Relaxed structures: Pt2Ge on InAlAs2(110)

The contact is strained to fit the semiconductor's face, in one or more orientations, and the learned potential PET-MAD chose the terminations. DFT then relaxed each cell, with the semiconductor's middle held.

A periodic cell with two interfaces (Al29As52Ge36In25Pt72), relaxed in r2SCAN:
214
Lattice="4.1556 5.9013 0 -12.4669 5.9013 0 -1.162 2.8801 44.8252" pbc="T T T"
As -2.078 1.348 1.039
Al -8.311 5.901 1.039
Al -4.156 5.901 1.039
Al 0 5.901 1.039
As -10.389 7.249 1.039
As -6.233 7.249 1.039
As -2.078 7.249 1.039
Al -8.311 11.803 1.039
In -2.078 2.951 3.117
As -8.311 4.554 3.117
As -4.156 4.554 3.117
As 0 4.554 3.117
In -10.389 8.852 3.117
In -6.233 8.852 3.117
In -2.078 8.852 3.117
As -8.311 10.455 3.117
As -2.078 1.348 5.195
Al -8.311 5.901 5.195
Al -4.156 5.901 5.195
Al 0 5.901 5.195
As -10.389 7.249 5.195
As -6.233 7.249 5.195
As -2.078 7.249 5.195
Al -8.311 11.803 5.195
As -8.338 4.521 7.206
As -4.138 4.505 7.203
As 0.026 4.543 7.245
In -2.039 2.916 7.343
In -10.387 8.816 7.317
In -6.26 8.811 7.332
In -2.088 8.86 7.253
As -8.32 10.444 7.295
Al -8.301 5.861 9.25
Al -4.177 5.881 9.223
Al 0.016 5.953 9.261
As -2.099 7.219 9.281
As -10.405 7.186 9.41
As -6.248 7.225 9.439
Al -8.342 11.75 9.405
As 2.104 7.276 9.503
As -4.092 4.404 11.163
As -4.188 10.233 11.158
As 0.021 4.633 11.282
In -2.019 8.789 11.368
In -10.432 8.825 11.462
As -8.29 10.355 11.467
In -1.951 2.961 11.689
In -6.289 8.634 11.756
As -8.77 5.891 12.975
In -4.305 6.021 13.149
As -2.018 7.367 13.538
Al -0.367 5.483 13.59
Al -8.671 11.175 13.772
As 1.84 6.839 13.886
Pt -6.62 7.142 13.966
As -11.309 8.444 14.019
Pt -1.259 3.168 14.382
Pt -5.807 10.059 14.45
Al -7.426 4.856 14.917
Al -4.653 8.024 15.395
Ge -7.885 8.74 15.404
Pt -11.737 6.632 15.532
Pt -9.974 9.854 15.461
Ge -2.937 4.292 15.748
Pt -5.06 5.49 15.741
Pt -2.335 8.626 15.68
Pt -0.075 4.874 16.084
Pt 1.977 6.801 16.404
Ge -9.762 5.598 16.49
Ge -0.449 7.245 16.564
Pt -7.543 6.644 16.715
Pt -6.14 9.165 17.159
Pt -2.606 6.194 17.362
Pt -9.975 7.871 17.586
Pt -8.271 10.905 17.641
Pt -4.626 3.515 17.723
Pt -1.826 3.381 17.808
Ge -12.46 7.633 17.789
Ge 1.716 4.704 17.884
Ge -5.252 6.747 17.899
Ge -2.977 9.401 17.969
Pt -7.01 5.617 19.266
Pt 2.403 6.644 19.351
Pt -4.702 8.555 19.496
Pt 0.286 3.688 19.591
Ge -1.668 5.231 19.563
Pt -1.826 7.761 19.647
Ge 0.645 8.327 19.617
Ge -6.841 9.888 19.579
Ge -8.886 7.085 19.67
Pt -4.195 5.479 19.765
Pt -11.263 6.486 19.763
Pt -9.338 9.547 19.837
Pt 0.295 6.178 21.153
Pt -6.952 7.869 21.172
Pt -4.92 10.795 21.206
Pt -1.693 2.997 21.515
Ge -6.481 4.905 21.53
Pt -4.569 3.337 21.624
Ge -4.281 7.585 21.65
Ge 2.771 6.345 21.8
Pt -2.388 5.98 21.86
Pt -9.925 7.731 21.94
Pt -7.798 10.751 21.884
Ge 0.768 3.471 21.974
Pt -2.781 8.947 23.179
Pt -4.812 5.763 23.313
Ge -0.837 7.385 23.337
Pt -7.609 6.113 23.41
Ge -8.041 8.69 23.393
Ge -5.925 11.458 23.429
Ge -2.845 4.095 23.508
Pt -5.527 8.732 23.475
Pt -0.368 4.866 23.707
Pt -12.223 7.249 23.675
Pt -10.031 10.381 23.694
Pt 1.609 7.395 23.781
Pt -2.576 6.456 24.903
Pt -9.719 7.625 24.907
Pt -0.656 9.361 25.026
Pt -7.534 10.544 25.105
Ge -11.832 9.182 25.304
Ge -6.431 5.242 25.457
Ge -4.375 7.947 25.497
Pt -4.678 10.484 25.547
Pt -7.041 7.702 25.738
Ge -9.907 12.102 25.711
Pt -2.033 3.758 25.849
Pt 0.042 6.692 26.053
Pt -11.867 7.059 26.666
Pt -9.751 9.877 26.708
Pt -4.506 5.708 27.024
Ge -9.366 6.489 27.068
Pt -2.328 8.327 27.127
Ge 0.151 8.9 27.322
Ge -1.935 5.811 27.361
Ge -7.32 9.75 27.416
Pt 0.118 4.167 27.596
Pt 2.156 7.583 27.82
Pt -5.253 8.465 27.773
Pt -7.153 4.955 27.997
Pt -7.95 7.659 28.688
Pt -8.463 11.406 28.874
Ge -12.125 7.979 29.042
Pt -5.684 11.038 29.151
Ge 1.354 5.708 29.282
Pt -4.701 4.115 29.365
Pt -3.501 6.948 29.4
Ge -5.92 6.484 29.519
Pt -10.162 9.307 29.488
Pt -1.094 5.681 29.686
Ge -3.946 9.387 29.727
Ge -2.398 3.609 29.988
Ge -9.559 7.101 30.604
Ge -0.904 7.997 30.593
Pt 2.724 7.385 30.659
Ge -7.622 9.81 30.66
Al -2.735 6.257 31.721
Pt -7.312 7.533 31.687
Pt -5.174 5.652 31.806
Pt -2.859 8.792 31.946
Pt -5.406 10.059 31.907
Pt 0.454 6.483 32.025
Pt -11.382 7.982 31.988
Pt -9.438 10.814 32.078
Pt -1.37 4.219 32.227
As -7.51 5.267 32.866
As -7.249 11.563 32.868
Al -5.046 7.874 32.99
Al 2.257 7.851 33.088
Al -9.192 8.508 33.062
Al -0.866 8.144 33.334
As -11.568 10.244 33.254
As -3.616 4.356 33.373
As -9.374 7.63 35.448
In -7.383 5.916 35.456
As -5.281 7.495 35.454
In -7.334 11.946 35.49
As -9.591 13.289 35.477
In 0.914 5.661 35.619
In -3.3 5.795 35.561
As -1.157 7.29 35.614
Al -1.233 2.835 37.542
Al -5.299 8.808 37.539
As -7.352 10.205 37.489
As -3.232 10.157 37.497
As -3.275 4.191 37.598
Al -9.411 8.821 37.576
Al -1.189 8.764 37.57
As -11.575 9.999 37.658
In -7.395 5.831 39.631
In -3.24 5.831 39.631
In 0.916 5.831 39.631
As -9.473 7.434 39.631
As -5.318 7.434 39.631
As -1.162 7.434 39.631
In -7.395 11.732 39.631
As -9.473 13.335 39.631
Al -1.162 2.88 41.709
As -3.24 4.228 41.709
Al -9.473 8.781 41.709
Al -5.318 8.781 41.709
Al -1.162 8.781 41.709
As -11.551 10.129 41.709
As -7.395 10.129 41.709
As -3.24 10.129 41.709
In -7.395 5.831 43.786
In -3.24 5.831 43.786
In 0.916 5.831 43.786
As -9.473 7.434 43.786
As -5.318 7.434 43.786
As -1.162 7.434 43.786
In -7.395 11.732 43.786
As -9.473 13.335 43.786

A periodic cell with two interfaces (Al29As52Ge36In25Pt73), relaxed in r2SCAN:
215
Lattice="4.1556 5.9013 0 -12.4669 5.9013 0 3.3002 -5.1415 45.1684" pbc="T T T"
Al 0 0 1.039
As -2.078 1.348 1.039
Al -8.311 5.901 1.039
Al -4.156 5.901 1.039
Al 0 5.901 1.039
As -10.389 7.249 1.039
As -6.233 7.249 1.039
As -2.078 7.249 1.039
In -6.233 2.951 3.117
In -2.078 2.951 3.117
In 2.078 2.951 3.117
As -8.311 4.554 3.117
As -4.156 4.554 3.117
As 0 4.554 3.117
In -6.233 8.852 3.117
As -8.311 10.455 3.117
Al 0 0 5.194
As -2.078 1.348 5.194
Al -8.311 5.901 5.194
Al -4.156 5.901 5.194
Al 0 5.901 5.194
As -10.389 7.249 5.194
As -6.233 7.249 5.194
As -2.078 7.249 5.194
As -4.153 4.529 7.235
As 4.159 4.555 7.244
In -6.235 2.926 7.313
In -2.07 2.947 7.266
In 2.077 2.948 7.306
As -8.307 4.553 7.28
As 0.002 4.558 7.288
In -6.232 8.863 7.254
Al 0.013 0.03 9.287
As -2.081 1.337 9.331
Al -4.159 5.888 9.281
As -6.235 7.214 9.282
As 2.074 1.39 9.437
Al -8.33 5.918 9.351
Al 0.009 5.867 9.404
As -2.079 7.219 9.414
As -4.208 4.532 11.305
As 4.208 4.535 11.274
In -6.219 8.821 11.318
In -2.1 2.983 11.361
As -8.346 4.585 11.416
In -6.304 2.934 11.503
As 0 4.548 11.518
In 2.138 2.946 11.603
As -1.985 1.155 13.296
Al 0.001 -0.342 13.49
Al -4.231 5.551 13.534
As -5.703 7.584 13.568
Al -0.16 5.757 13.719
Al -8.663 5.159 13.803
As 2.962 2.008 14.046
As -5.725 2.086 13.994
Al -2.029 3.262 14.804
Pt -2.375 5.785 15.04
Pt -7.459 6.836 15.022
Pt 1.741 0.13 15.08
Pt -9.521 3.431 15.23
Pt -4.439 3.782 15.231
Pt 4.236 3.789 15.154
Pt -3.094 1.15 15.556
Pt -0.055 4.319 15.791
Ge -7.498 2.318 15.868
Ge 0.485 1.96 16.11
Ge 2.33 4.846 16.136
Ge -5.848 5.553 16.346
Pt -8.443 5.203 17.149
Ge -10.767 4.43 17.382
Pt -3.892 6.49 17.54
Pt -0.225 0.085 17.577
Ge -4.047 2.326 17.642
Pt -6.189 3.491 17.612
Ge -1.721 5.205 17.628
Pt -6.575 7.834 17.582
Pt -1.524 2.654 17.695
Ge 3.511 1.565 17.911
Pt 1.645 3.077 17.959
Pt 0.806 5.862 17.997
Pt -3.53 4.226 19.13
Pt -5.718 1.228 19.301
Pt 4.137 3.734 19.314
Pt 1.798 0.599 19.509
Ge -5.275 6.976 19.535
Pt -9.629 3.708 19.628
Ge -0.366 1.907 19.787
Pt -7.772 6.131 19.806
Ge -7.115 3.428 19.877
Pt -0.65 4.482 19.945
Ge 2.015 4.966 19.884
Pt -2.931 1.718 20.081
Pt -5.452 4.919 20.962
Pt 1.632 2.83 21.177
Pt -0.274 -0.141 21.314
Ge 3.983 2.18 21.31
Pt -3.513 7.377 21.313
Ge 2.109 -0.793 21.528
Ge -1.526 5.95 21.696
Ge -3.915 3.087 21.8
Pt -6.16 7.669 21.863
Pt -3.096 -0.248 22.088
Pt -1.258 2.85 22.057
Pt -8.002 4.505 22.149
Pt -3.675 5.16 23.124
Pt -5.765 2.115 23.198
Pt 3.436 3.806 23.239
Pt 1.458 0.909 23.28
Ge -1.192 0.705 23.457
Ge 0.847 3.483 23.471
Ge -6.152 5.53 23.507
Pt 4.228 1.08 23.596
Ge -8.364 2.388 23.592
Pt 2.076 -1.976 23.69
Pt -3.102 2.105 24.029
Pt -0.984 5.015 23.975
Pt -8.053 4.465 25.228
Pt -5.296 3.904 25.286
Pt -0.067 -0.229 25.365
Ge 2.489 0.142 25.406
Pt -3.287 6.761 25.369
Pt -6.01 7.416 25.379
Ge -4.938 1.182 25.477
Pt 2.044 2.713 25.467
Ge 4.524 3.087 25.454
Ge -2.816 4.21 25.499
Pt -2.897 -0.38 25.729
Pt -0.775 2.623 25.694
Ge -6.382 5.444 26.938
Pt 2.171 -1.8 27.033
Pt -3.206 2.229 27.038
Ge -8.363 2.607 26.974
Pt 4.151 1.076 27.082
Pt -1.143 5.132 27.229
Ge -1.302 0.752 27.357
Ge 0.798 3.675 27.401
Pt -0.669 -1.79 27.631
Pt 1.323 1.041 27.646
Pt -6.006 2.07 27.584
Pt -4.016 4.986 27.707
Pt 5.442 2.485 29.142
Ge 3.003 2.129 29.226
Pt -6.911 4.248 29.153
Ge 1.612 -0.86 29.309
Pt -3.94 0.919 29.314
Ge -2.219 5.977 29.346
Pt -4.138 7.462 29.264
Pt -2.193 3.302 29.388
Ge -4.69 3.258 29.479
Pt -0.591 0.309 29.648
Pt 1.6 4.04 29.674
Ge -6.075 6.318 30.147
Pt 3.772 0.164 30.333
Ge -0.095 2.52 30.579
Pt -0.709 4.924 31.041
Ge -8.241 3.221 31.077
Ge -2.597 0.132 31.269
Pt 2.132 -1.614 31.653
Pt -5.255 4.467 31.698
Al -2.847 3.711 31.87
Pt -2.929 6.306 32.027
Pt -0.775 -1.297 32.102
Pt 1.129 0.897 32.121
Pt -4.383 1.642 32.201
Pt 5.504 0.779 32.476
As -6.612 2.758 32.965
Al 3.255 0.112 33.1
Pt -0.581 3.08 33.102
As 0.922 -2.92 33.242
As 1.904 2.974 33.252
Al -1.103 5.54 33.494
Al -0.704 0.509 33.764
In -4.797 6.142 33.821
As -2.713 2 33.973
As 3.352 -0.543 35.605
In -7.15 3.585 35.567
In 1.269 -2.142 35.78
In 1.268 3.711 35.752
As -0.847 5.306 35.923
As -0.797 -0.562 35.959
In -2.883 3.664 36.017
As -5.043 5.098 36.131
Al 3.339 0.713 37.808
As -7.122 2.14 37.821
As 1.278 2.112 37.85
As 5.386 2.119 37.84
Al -5.055 0.797 37.935
Al -0.799 0.788 37.958
As -2.92 2.027 38.005
Al -5.02 6.692 37.964
In 1.222 -2.191 39.974
As -5.011 -0.588 39.974
As -0.855 -0.588 39.974
As 3.3 -0.588 39.974
In -7.089 3.71 39.974
In -2.933 3.71 39.974
In 1.222 3.71 39.974
As -5.011 5.313 39.974
As 1.222 -3.794 42.052
Al -5.011 0.76 42.052
Al -0.855 0.76 42.052
Al 3.3 0.76 42.052
As -7.089 2.108 42.052
As -2.933 2.108 42.052
As 1.222 2.108 42.052
Al -5.011 6.661 42.052
In 1.222 -2.191 44.129
As -5.011 -0.588 44.129
As -0.855 -0.588 44.129
As 3.3 -0.588 44.129
In -7.089 3.71 44.129
In -2.933 3.71 44.129
In 1.222 3.71 44.129
As -5.011 5.313 44.129
